Relaxed structures: Pbam Ru5Si3(010) on Fd-3m LaRu2(110)

2 cells of Ru5Si3(010) on 1 of LaRu2(110), with [100] along [1-10]; the film is strained by +3.5% and −4.7% in the plane and +1.3% along its normal. The learned potential PET-MAD placed the film on the substrate, for up to three pairs of terminations. DFT then relaxed up to 6 Å on each side of the interface, with the rest of the substrate held and the rest of the film rigid, and the same atoms of each slab alone.

The interface (10 La, 50 Ru and 18 Si atoms), relaxed in r2SCAN+rVV10:
78
Lattice="5.4147 0 0 0 7.6575 0 0 0 40.32" pbc="T T F"
La 2.767 3.383 6.673
La 0.032 6.192 6.671
Ru 1.401 0.952 7.092
Ru 4.115 0.988 7.092
Ru 2.745 6.731 8.243
Ru 0.055 2.861 8.262
Ru 1.397 4.795 9.336
Ru 4.087 4.782 9.354
La 2.738 1.959 9.679
La 0.032 7.612 9.675
Ru 0.005 2.924 10.905
Ru 2.728 6.646 10.907
Ru 1.354 0.957 12.236
Ru 4.061 0.957 12.236
La 2.707 3.829 12.236
La 0 5.743 12.236
Ru 0 2.872 13.59
Ru 2.707 6.7 13.59
La 5.365 0.035 14.906
La 2.671 1.936 14.929
Ru 1.196 4.78 15.01
Ru 3.969 4.896 14.955
Ru 2.574 6.631 16.346
Ru 5.335 2.996 16.36
Ru 1.091 1.043 17.607
La 2.72 3.669 17.682
La 5.186 5.934 17.822
Ru 3.962 0.98 17.9
Ru 2.349 6.752 18.761
Ru 0.076 2.889 19.123
Ru 2.08 1.276 19.92
Ru 2.05 4.657 20.101
Si 4.894 0.908 20.267
Si 4.985 4.777 20.542
Ru 3.562 6.726 21.036
Ru 3.643 2.867 21.223
Ru 0.914 6.802 21.384
Ru 0.942 2.873 21.786
Si 2.183 0.979 22.477
Si 2.127 4.809 22.526
Ru 4.585 0.896 22.754
Ru 4.582 4.918 22.819
Si 0.269 6.747 23.821
Ru 2.75 6.73 23.791
Ru 2.877 2.907 23.905
Si 5.291 2.893 23.851
Ru 1.006 1.034 24.857
Ru 0.996 4.779 24.869
Si 3.384 0.978 25.327
Si 3.359 4.83 25.35
Ru 4.68 2.906 26.073
Ru 4.68 6.734 26.073
Ru 1.971 2.904 26.54
Ru 1.971 6.733 26.54
Si 0.716 0.992 27.342
Si 0.716 4.821 27.342
Ru 3.712 0.991 27.726
Ru 3.712 4.82 27.726
Ru 0.088 2.908 28.766
Si 2.807 2.907 28.76
Ru 0.088 6.736 28.766
Si 2.807 6.736 28.76
Ru 1.893 0.993 29.808
Ru 1.893 4.822 29.808
Si 4.912 0.993 30.266
Si 4.912 4.822 30.266
Ru 3.622 2.907 30.991
Ru 3.622 6.736 30.991
Ru 0.892 2.907 31.42
Ru 0.892 6.736 31.42
Si 2.227 0.993 32.229
Si 2.227 4.822 32.229
Ru 4.625 0.995 32.749
Ru 4.625 4.823 32.749
Ru 2.676 2.91 33.549
Ru 2.676 6.738 33.549
Si 0.182 2.91 33.686
Si 0.182 6.739 33.686

The strained slab of Pbam Ru5Si3(010) alone (30 Ru and 18 Si atoms), relaxed in r2SCAN+rVV10:
48
Lattice="5.4147 0 0 0 7.6575 0 0 0 26.88" pbc="T T F"
Ru 2.346 0.982 6.74
Ru 2.347 4.809 6.74
Si 5.167 0.981 6.912
Si 5.167 4.81 6.912
Ru 3.67 2.895 7.629
Ru 3.668 6.724 7.627
Ru 0.886 2.896 8.046
Ru 0.886 6.724 8.044
Si 2.026 0.981 9.066
Si 2.026 4.81 9.067
Ru 4.567 0.98 9.261
Ru 4.567 4.811 9.261
Si 0.089 2.895 10.311
Ru 2.807 2.895 10.262
Si 0.095 6.724 10.311
Ru 2.805 6.724 10.261
Ru 0.988 0.982 11.362
Ru 0.988 4.809 11.362
Si 3.355 0.981 11.817
Si 3.355 4.81 11.817
Ru 4.673 2.896 12.546
Ru 4.673 6.725 12.546
Ru 1.965 2.894 13.013
Ru 1.965 6.723 13.013
Si 0.709 0.982 13.815
Si 0.709 4.811 13.815
Ru 3.705 0.982 14.199
Ru 3.705 4.81 14.199
Ru 0.081 2.898 15.239
Si 2.8 2.897 15.233
Ru 0.081 6.727 15.239
Si 2.8 6.726 15.233
Ru 1.886 0.983 16.282
Ru 1.886 4.812 16.282
Si 4.905 0.984 16.739
Si 4.905 4.812 16.739
Ru 3.615 2.898 17.465
Ru 3.615 6.726 17.465
Ru 0.886 2.898 17.893
Ru 0.886 6.726 17.893
Si 2.22 0.984 18.703
Si 2.22 4.812 18.703
Ru 4.618 0.985 19.222
Ru 4.618 4.814 19.222
Ru 2.669 2.9 20.023
Ru 2.669 6.729 20.023
Si 0.175 2.901 20.16
Si 0.175 6.729 20.16

The interface (10 La, 50 Ru and 18 Si atoms), relaxed in r2SCAN+rVV10:
78
Lattice="5.4147 0 0 0 7.6575 0 0 0 40.32" pbc="T T F"
La 2.767 3.383 6.676
La 0.032 6.192 6.674
Ru 1.401 0.952 7.095
Ru 4.115 0.988 7.095
Ru 2.745 6.731 8.246
Ru 0.055 2.861 8.265
Ru 1.397 4.795 9.339
Ru 4.087 4.782 9.357
La 2.738 1.959 9.682
La 0.032 7.612 9.678
Ru 0.005 2.924 10.908
Ru 2.728 6.646 10.91
Ru 1.354 0.957 12.239
Ru 4.061 0.957 12.239
La 2.707 3.829 12.239
La 0 5.743 12.239
Ru 0 2.872 13.593
Ru 2.707 6.7 13.593
La 2.706 1.888 14.935
La 0.029 7.631 14.883
Ru 1.238 4.624 15.004
Ru 3.88 4.798 15.022
Ru 5.395 2.98 16.434
Ru 2.662 6.562 16.364
Ru 4.033 0.849 17.514
La 5.305 5.799 17.692
Ru 1.129 0.912 17.801
La 2.628 3.48 17.901
Ru 2.506 6.66 18.82
Ru 5.263 2.786 19.159
Si 3.997 0.92 19.96
Ru 1.489 0.921 20.283
Si 4.221 4.772 20.28
Ru 1.465 4.937 20.379
Ru 3.255 2.874 21.204
Ru 3.385 6.722 21.301
Si 0.893 2.909 21.659
Si 1.019 6.769 21.807
Ru 5.017 0.996 22.348
Ru 5.047 4.809 22.497
Ru 2.345 0.999 22.979
Ru 2.347 4.795 22.995
Si 3.683 2.899 23.638
Si 3.584 6.728 23.789
Ru 0.595 2.876 24.097
Ru 0.56 6.746 24.13
Si 1.503 0.985 25.192
Ru 4.21 1 25.178
Si 1.429 4.808 25.175
Ru 4.215 4.807 25.208
Ru 2.399 2.898 26.216
Ru 2.399 6.726 26.216
Si 4.816 2.902 26.601
Si 4.816 6.731 26.601
Ru 0.656 0.983 27.403
Ru 0.656 4.812 27.403
Ru 3.362 0.982 27.869
Ru 3.362 4.811 27.869
Si 2.106 2.899 28.672
Si 2.106 6.727 28.672
Ru 5.103 2.897 29.052
Ru 5.103 6.726 29.052
Ru 1.489 0.985 30.118
Si 4.168 0.985 30.091
Ru 1.489 4.814 30.118
Si 4.168 4.813 30.091
Ru 3.252 2.899 31.157
Ru 3.252 6.728 31.157
Si 0.754 2.9 31.377
Si 0.754 6.728 31.377
Ru 4.956 0.986 32.331
Ru 4.956 4.815 32.331
Ru 2.257 0.984 32.815
Ru 2.257 4.813 32.815
Si 3.862 2.9 33.486
Si 3.862 6.729 33.486
Ru 0.951 2.896 33.704
Ru 0.951 6.725 33.704

The strained slab of Pbam Ru5Si3(010) alone (30 Ru and 18 Si atoms), relaxed in r2SCAN+rVV10:
48
Lattice="5.4147 0 0 0 7.6575 0 0 0 26.88" pbc="T T F"
Si 4.31 0.958 6.684
Si 4.31 4.783 6.683
Ru 1.428 0.957 6.836
Ru 1.429 4.785 6.836
Ru 3.344 2.871 7.64
Ru 3.349 6.699 7.637
Si 1.001 2.871 8.21
Si 1.006 6.699 8.211
Ru 5.06 0.956 8.937
Ru 5.06 4.785 8.937
Ru 2.361 0.956 9.416
Ru 2.361 4.785 9.417
Si 3.667 2.871 10.118
Si 3.667 6.7 10.118
Ru 0.607 2.87 10.579
Ru 0.607 6.699 10.578
Si 1.514 0.955 11.642
Ru 4.216 0.957 11.645
Si 1.514 4.784 11.643
Ru 4.216 4.786 11.645
Ru 2.415 2.869 12.676
Ru 2.415 6.698 12.676
Si 4.832 2.873 13.061
Si 4.832 6.702 13.061
Ru 0.672 0.955 13.863
Ru 0.672 4.784 13.863
Ru 3.378 0.953 14.33
Ru 3.378 4.782 14.33
Si 2.122 2.87 15.132
Si 2.122 6.699 15.132
Ru 5.119 2.869 15.512
Ru 5.119 6.698 15.512
Ru 1.505 0.957 16.578
Si 4.184 0.956 16.551
Ru 1.505 4.785 16.578
Si 4.184 4.785 16.551
Ru 3.268 2.871 17.617
Ru 3.268 6.699 17.617
Si 0.77 2.871 17.837
Si 0.77 6.7 17.837
Ru 4.972 0.957 18.791
Ru 4.972 4.786 18.791
Ru 2.273 0.956 19.275
Ru 2.273 4.785 19.275
Si 3.878 2.871 19.947
Si 3.878 6.7 19.947
Ru 0.967 2.868 20.164
Ru 0.967 6.696 20.164

The interface (10 La, 50 Ru and 18 Si atoms), relaxed in r2SCAN+rVV10:
78
Lattice="5.4147 0 0 0 7.6575 0 0 0 40.32" pbc="T T F"
La 2.767 3.383 6.65
La 0.032 6.192 6.648
Ru 1.401 0.952 7.068
Ru 4.115 0.988 7.068
Ru 0.055 2.861 8.239
Ru 2.745 6.731 8.219
Ru 1.397 4.795 9.312
Ru 4.087 4.782 9.33
La 2.738 1.959 9.655
La 0.032 7.612 9.651
Ru 0.005 2.924 10.882
Ru 2.728 6.646 10.883
Ru 1.354 0.957 12.212
Ru 4.061 0.957 12.212
La 2.707 3.829 12.212
La 0 5.743 12.212
Ru 0 2.872 13.566
Ru 2.707 6.7 13.566
La 0.005 7.631 14.843
La 2.677 1.928 14.886
Ru 1.322 4.741 14.993
Ru 4.02 4.769 15.023
Ru 2.686 6.582 16.303
Ru 5.337 2.98 16.37
Ru 4.086 0.875 17.43
La 5.411 5.837 17.736
Ru 1.189 0.931 17.769
La 2.576 3.54 17.837
Ru 2.713 6.752 18.881
Ru 5.136 2.806 19.102
Si 3.91 0.97 19.967
Ru 1.48 0.974 20.18
Si 4.035 4.845 20.259
Ru 1.45 4.938 20.289
Ru 3.172 2.904 21.41
Si 0.645 2.968 21.353
Si 0.575 6.776 21.383
Ru 3.16 6.794 21.535
Ru 5.049 1.042 22.282
Ru 5.036 4.851 22.449
Si 2.649 4.841 22.874
Si 2.702 1.027 22.973
Ru 1.35 2.925 23.628
Ru 1.329 6.779 23.65
Ru 4.064 2.921 24.095
Ru 4.067 6.795 24.128
Si 5.384 1.03 24.814
Si 5.34 4.855 24.924
Ru 2.311 1.027 25.33
Ru 2.321 4.853 25.275
Ru 0.505 2.941 26.342
Si 3.211 2.939 26.339
Ru 0.505 6.77 26.342
Si 3.211 6.768 26.339
Ru 4.128 1.017 27.395
Ru 4.128 4.846 27.395
Si 1.131 1.021 27.78
Si 1.131 4.85 27.78
Ru 2.385 2.931 28.582
Ru 2.385 6.76 28.582
Ru 5.11 2.933 29.058
Ru 5.11 6.761 29.058
Si 3.761 1.018 29.761
Si 3.761 4.847 29.761
Ru 1.393 1.016 30.316
Ru 1.393 4.844 30.316
Ru 3.325 2.933 31.238
Ru 3.325 6.761 31.238
Si 0.48 2.931 31.315
Si 0.48 6.759 31.315
Si 2.456 1.02 32.633
Ru 4.971 1.018 32.645
Si 2.456 4.849 32.633
Ru 4.971 4.847 32.645
Ru 1.405 2.934 33.492
Ru 1.405 6.763 33.492
Ru 3.994 2.93 33.739
Ru 3.994 6.759 33.739

The strained slab of Pbam Ru5Si3(010) alone (30 Ru and 18 Si atoms), relaxed in r2SCAN+rVV10:
48
Lattice="5.4147 0 0 0 7.6575 0 0 0 26.88" pbc="T T F"
Si 4.244 0.975 6.687
Si 4.245 4.804 6.686
Ru 1.531 0.959 6.793
Ru 1.529 4.819 6.791
Si 0.628 2.889 7.784
Si 0.567 6.718 7.792
Ru 3.288 2.89 7.896
Ru 3.295 6.718 7.896
Ru 5.091 0.982 8.931
Ru 5.091 4.795 8.93
Si 2.624 0.975 9.268
Si 2.628 4.804 9.271
Ru 1.398 2.89 10.083
Ru 1.395 6.717 10.077
Ru 4.12 2.889 10.543
Ru 4.121 6.717 10.541
Si 5.364 0.975 11.398
Si 5.364 4.803 11.397
Ru 2.367 0.972 11.714
Ru 2.367 4.805 11.716
Ru 0.562 2.89 12.776
Si 3.268 2.888 12.773
Ru 0.562 6.719 12.776
Si 3.268 6.717 12.773
Ru 4.185 0.966 13.829
Ru 4.185 4.795 13.829
Si 1.187 0.97 14.213
Si 1.187 4.799 14.213
Ru 2.441 2.88 15.016
Ru 2.441 6.709 15.016
Ru 5.166 2.882 15.492
Ru 5.166 6.71 15.492
Si 3.818 0.967 16.195
Si 3.818 4.796 16.195
Ru 1.449 0.965 16.75
Ru 1.449 4.793 16.75
Si 0.537 2.88 17.749
Ru 3.381 2.882 17.672
Si 0.537 6.708 17.749
Ru 3.381 6.711 17.672
Si 2.513 0.969 19.066
Ru 5.027 0.967 19.079
Si 2.513 4.798 19.066
Ru 5.027 4.796 19.079
Ru 1.462 2.883 19.926
Ru 1.462 6.712 19.926
Ru 4.05 2.879 20.172
Ru 4.05 6.708 20.172
